Relaxed structures from a DFT study of MeOH adsorbed on bare rutile TiO2(110)

They can include metastable forms and reference structures, such as a clean host or a free molecule. Learned potentials proposed many of the starting structures, and made any amorphous part.

A slab (CH16O79Ti36), relaxed in r2SCAN+rVV10 with the first 54 atoms held:
132
Lattice="10.9719 0 0 3.3121 10.4601 0 0 0 27" pbc="T T F"
H 0.693 0.504 5
H 3.074 2.247 5
H 5.455 3.991 5
H 7.835 5.734 5
H 10.216 7.477 5
H 12.597 9.221 5
H 6.201 1.511 5.433
O 2.484 1.582 5.391
O 4.865 3.325 5.391
H 8.581 3.255 5.433
H 10.962 4.998 5.433
O 7.245 5.068 5.391
H 2.371 6.741 5.433
O 9.626 6.812 5.391
H 4.751 8.485 5.433
O 12.007 8.555 5.391
H 7.132 10.228 5.433
O 3.415 10.299 5.391
O 6.676 0.872 6.001
O 9.057 2.615 6.001
O 11.438 4.358 6.001
O 2.846 6.102 6.001
O 5.227 7.845 6.001
O 7.608 9.588 6.001
Ti 0 0 7.27
Ti 5.486 0 7.27
O 9.032 0.152 7.27
O 4.321 1.591 7.27
Ti 2.381 1.743 7.27
Ti 7.867 1.743 7.27
O 11.413 1.895 7.27
O 6.701 3.335 7.27
Ti 4.761 3.487 7.27
Ti 10.247 3.487 7.27
O 2.821 3.639 7.27
O 9.082 5.078 7.27
Ti 1.656 5.23 7.27
Ti 7.142 5.23 7.27
O 5.202 5.382 7.27
O 11.463 6.821 7.27
Ti 4.037 6.973 7.27
Ti 9.523 6.973 7.27
O 7.583 7.125 7.27
O 2.871 8.565 7.27
Ti 6.417 8.717 7.27
Ti 11.903 8.717 7.27
O 9.963 8.869 7.27
O 5.252 10.308 7.27
O 6.676 0.872 8.538
O 9.057 2.615 8.538
O 11.438 4.358 8.538
O 2.846 6.102 8.538
O 5.227 7.845 8.538
O 7.608 9.588 8.538
O 2.406 1.724 9.308
O 4.784 3.467 9.302
O 7.18 5.22 9.308
O 9.545 6.955 9.316
O 11.917 8.689 9.305
O 3.34 10.444 9.3
Ti 6.007 4.331 10.441
Ti 13.121 9.539 10.437
O 8.645 0.692 10.533
Ti 1.23 0.829 10.467
O 11.026 2.429 10.536
Ti 3.618 2.576 10.467
O 2.438 4.175 10.535
O 4.817 5.923 10.534
Ti 8.398 6.076 10.514
Ti 10.735 7.784 10.508
O 9.573 9.41 10.549
O 4.744 1.028 10.568
O 7.123 2.768 10.566
O 9.506 4.509 10.578
O 11.888 6.254 10.579
O 7.193 7.666 10.555
O 3.291 7.998 10.565
O 5.673 9.743 10.567
Ti 6.711 0.834 10.679
Ti 9.089 2.577 10.672
Ti 11.477 4.314 10.678
Ti 2.884 6.064 10.672
Ti 5.26 7.811 10.681
Ti 7.643 9.551 10.684
O 2.395 1.737 11.847
O 4.772 3.482 11.843
O 7.133 5.222 11.833
O 11.918 8.743 11.824
O 3.326 10.456 11.841
O 9.537 6.97 11.867
O 6.709 0.838 12.532
O 9.094 2.568 12.525
O 11.491 4.292 12.52
O 2.899 6.052 12.523
O 5.248 7.818 12.532
O 7.632 9.569 12.533
Ti 2.406 1.721 13.64
Ti 4.782 3.473 13.633
Ti 7.163 5.203 13.623
Ti 11.932 8.693 13.611
Ti 3.33 10.443 13.631
O 11.52 6.849 13.814
Ti 9.538 6.951 13.762
O 6.687 3.344 13.944
O 9.054 5.053 13.852
O 7.622 7.054 13.946
O 2.871 8.588 13.944
O 9.097 0.1 13.977
O 4.314 1.608 13.961
Ti 7.888 1.713 14.009
O 11.472 1.843 13.992
Ti 10.264 3.446 13.981
O 2.863 3.574 13.992
Ti 1.693 5.213 13.979
O 5.244 5.314 13.98
Ti 4.067 6.952 14.008
Ti 6.437 8.699 14.011
O 10.031 8.803 13.983
O 5.249 10.329 13.961
Ti 8.817 10.444 14.006
O 6.699 0.846 15.08
O 9.076 2.612 15.069
O 11.379 4.447 15.074
O 2.845 6.097 15.069
O 5.248 7.827 15.077
O 7.644 9.551 15.078
H 10.336 5.732 15.84
O 9.808 6.566 15.865
H 11.497 7.64 16.464
H 9.904 8.435 16.689
C 10.45 7.498 16.752
H 10.409 7.108 17.769

A slab (CH16O79Ti36), relaxed in r2SCAN+rVV10 with the first 54 atoms held:
132
Lattice="10.9719 0 0 3.3121 10.4601 0 0 0 27" pbc="T T F"
H 0.693 0.504 5
H 3.074 2.247 5
H 5.455 3.991 5
H 7.835 5.734 5
H 10.216 7.477 5
H 12.597 9.221 5
H 6.201 1.511 5.433
O 2.484 1.582 5.391
O 4.865 3.325 5.391
H 8.581 3.255 5.433
H 10.962 4.998 5.433
O 7.245 5.068 5.391
H 2.371 6.741 5.433
O 9.626 6.812 5.391
H 4.751 8.485 5.433
O 12.007 8.555 5.391
H 7.132 10.228 5.433
O 3.415 10.299 5.391
O 6.676 0.872 6.001
O 9.057 2.615 6.001
O 11.438 4.358 6.001
O 2.846 6.102 6.001
O 5.227 7.845 6.001
O 7.608 9.588 6.001
Ti 0 0 7.27
Ti 5.486 0 7.27
O 9.032 0.152 7.27
O 4.321 1.591 7.27
Ti 2.381 1.743 7.27
Ti 7.867 1.743 7.27
O 11.413 1.895 7.27
O 6.701 3.335 7.27
Ti 4.761 3.487 7.27
Ti 10.247 3.487 7.27
O 2.821 3.639 7.27
O 9.082 5.078 7.27
Ti 1.656 5.23 7.27
Ti 7.142 5.23 7.27
O 5.202 5.382 7.27
O 11.463 6.821 7.27
Ti 4.037 6.973 7.27
Ti 9.523 6.973 7.27
O 7.583 7.125 7.27
O 2.871 8.565 7.27
Ti 6.417 8.717 7.27
Ti 11.903 8.717 7.27
O 9.963 8.869 7.27
O 5.252 10.308 7.27
O 6.676 0.872 8.538
O 9.057 2.615 8.538
O 11.438 4.358 8.538
O 2.846 6.102 8.538
O 5.227 7.845 8.538
O 7.608 9.588 8.538
O 2.408 1.747 9.305
O 4.779 3.482 9.316
O 7.145 5.216 9.309
O 9.54 6.971 9.302
O 11.917 8.713 9.308
O 3.324 10.453 9.301
Ti 1.226 0.87 10.437
Ti 8.341 6.077 10.441
Ti 3.612 2.625 10.51
Ti 5.949 4.332 10.514
O 9.496 4.518 10.546
O 11.875 6.266 10.546
Ti 10.729 7.833 10.468
O 3.288 8.012 10.547
Ti 13.118 9.578 10.468
O 5.669 9.748 10.545
O 8.641 0.697 10.557
O 4.74 1.031 10.562
O 11.023 2.441 10.554
O 7.121 2.775 10.567
O 2.426 4.186 10.568
O 4.809 5.931 10.567
O 7.191 7.672 10.556
O 9.57 9.413 10.558
Ti 6.691 0.862 10.685
Ti 9.073 2.601 10.682
Ti 11.449 4.35 10.673
Ti 2.857 6.098 10.679
Ti 5.246 7.836 10.673
Ti 7.622 9.581 10.68
O 2.394 1.706 11.824
O 7.179 5.227 11.834
O 9.541 6.965 11.843
O 11.918 8.711 11.848
O 3.328 10.451 11.842
O 4.777 3.475 11.867
O 6.689 0.86 12.534
O 9.074 2.611 12.533
O 11.423 4.376 12.523
O 2.831 6.138 12.52
O 5.228 7.861 12.525
O 7.613 9.59 12.533
Ti 2.386 1.745 13.612
Ti 7.154 5.236 13.624
Ti 9.537 6.966 13.634
Ti 11.912 8.718 13.641
Ti 3.328 10.457 13.632
Ti 4.78 3.487 13.763
O 2.799 3.587 13.82
O 6.697 3.382 13.94
O 5.265 5.383 13.859
O 9.071 0.108 13.969
O 4.288 1.633 13.978
Ti 7.882 1.739 14.012
O 11.448 1.849 13.954
Ti 10.253 3.486 14.008
O 9.075 5.123 13.974
Ti 1.655 5.224 13.979
O 11.456 6.863 13.986
Ti 4.055 6.992 13.982
O 7.632 7.092 13.953
O 2.847 8.594 13.986
Ti 6.431 8.725 14.01
O 10.005 8.828 13.969
O 5.222 10.336 13.971
Ti 8.814 10.454 14.008
O 6.673 0.888 15.079
O 9.068 2.615 15.078
O 11.472 4.343 15.07
O 2.937 5.992 15.074
O 5.241 7.828 15.07
O 7.617 9.594 15.081
H 3.985 4.703 15.842
O 4.509 3.866 15.868
H 2.811 2.797 16.452
H 4.399 1.997 16.688
C 3.856 2.936 16.749
H 3.891 3.325 17.767

A slab (CH16O79Ti36), relaxed in r2SCAN+rVV10 with the first 54 atoms held:
132
Lattice="10.9719 0 0 3.3121 10.4601 0 0 0 27" pbc="T T F"
H 0.693 0.504 5
H 3.074 2.247 5
H 5.455 3.991 5
H 7.835 5.734 5
H 10.216 7.477 5
H 12.597 9.221 5
H 6.201 1.511 5.433
O 2.484 1.582 5.391
O 4.865 3.325 5.391
H 8.581 3.255 5.433
H 10.962 4.998 5.433
O 7.245 5.068 5.391
H 2.371 6.741 5.433
O 9.626 6.812 5.391
H 4.751 8.485 5.433
O 12.007 8.555 5.391
H 7.132 10.228 5.433
O 3.415 10.299 5.391
O 6.676 0.872 6.001
O 9.057 2.615 6.001
O 11.438 4.358 6.001
O 2.846 6.102 6.001
O 5.227 7.845 6.001
O 7.608 9.588 6.001
Ti 0 0 7.27
Ti 5.486 0 7.27
O 9.032 0.152 7.27
O 4.321 1.591 7.27
Ti 2.381 1.743 7.27
Ti 7.867 1.743 7.27
O 11.413 1.895 7.27
O 6.701 3.335 7.27
Ti 4.761 3.487 7.27
Ti 10.247 3.487 7.27
O 2.821 3.639 7.27
O 9.082 5.078 7.27
Ti 1.656 5.23 7.27
Ti 7.142 5.23 7.27
O 5.202 5.382 7.27
O 11.463 6.821 7.27
Ti 4.037 6.973 7.27
Ti 9.523 6.973 7.27
O 7.583 7.125 7.27
O 2.871 8.565 7.27
Ti 6.417 8.717 7.27
Ti 11.903 8.717 7.27
O 9.963 8.869 7.27
O 5.252 10.308 7.27
O 6.676 0.872 8.538
O 9.057 2.615 8.538
O 11.438 4.358 8.538
O 2.846 6.102 8.538
O 5.227 7.845 8.538
O 7.608 9.588 8.538
O 2.399 1.741 9.301
O 4.776 3.483 9.308
O 7.155 5.224 9.302
O 9.55 6.978 9.308
O 11.918 8.71 9.316
O 3.315 10.447 9.305
Ti 1.198 0.849 10.437
Ti 8.37 6.099 10.441
O 4.732 1.035 10.548
Ti 3.59 2.601 10.468
O 7.117 2.781 10.547
Ti 5.974 4.352 10.468
O 9.501 4.522 10.546
Ti 10.755 7.852 10.514
Ti 13.088 9.565 10.509
O 5.67 9.749 10.545
O 8.64 0.702 10.568
O 11.019 2.439 10.555
O 2.429 4.184 10.557
O 4.812 5.929 10.558
O 11.88 6.26 10.567
O 7.19 7.671 10.556
O 3.289 8.003 10.562
O 9.569 9.417 10.567
Ti 6.686 0.868 10.679
Ti 9.072 2.609 10.673
Ti 11.456 4.346 10.682
Ti 2.861 6.093 10.685
Ti 5.24 7.836 10.68
Ti 7.621 9.575 10.673
O 2.397 1.736 11.842
O 4.776 3.481 11.848
O 7.157 5.22 11.844
O 9.527 6.947 11.834
O 3.356 10.446 11.825
O 11.923 8.708 11.867
O 6.657 0.905 12.52
O 9.054 2.642 12.523
O 11.446 4.348 12.533
O 2.863 6.093 12.534
O 5.234 7.848 12.533
O 7.602 9.6 12.526
Ti 0.008 0.004 13.612
Ti 2.391 1.736 13.632
Ti 4.769 3.488 13.641
Ti 7.157 5.224 13.634
Ti 9.525 6.972 13.624
O 9.099 0.166 13.82
Ti 11.909 8.708 13.763
O 11.43 6.848 13.94
O 9.955 8.818 13.86
O 4.312 1.633 13.986
Ti 7.884 1.753 13.979
O 11.458 1.856 13.954
O 6.675 3.363 13.986
Ti 10.258 3.491 14.008
O 2.863 3.597 13.969
O 9.053 5.107 13.974
Ti 1.668 5.223 14.012
O 5.24 5.339 13.969
Ti 4.05 6.966 14.008
O 7.611 7.077 13.953
O 2.853 8.618 13.978
Ti 6.418 8.716 14.01
O 5.246 10.354 13.971
Ti 8.787 10.458 13.982
O 6.764 0.761 15.074
O 9.073 2.586 15.07
O 11.446 4.357 15.078
O 2.844 6.119 15.079
O 5.23 7.847 15.081
O 7.631 9.579 15.07
H 10.992 9.831 15.844
O 11.631 9.079 15.869
H 13.162 10.376 16.453
H 13.447 8.62 16.688
C 12.715 9.421 16.75
H 12.334 9.504 17.767
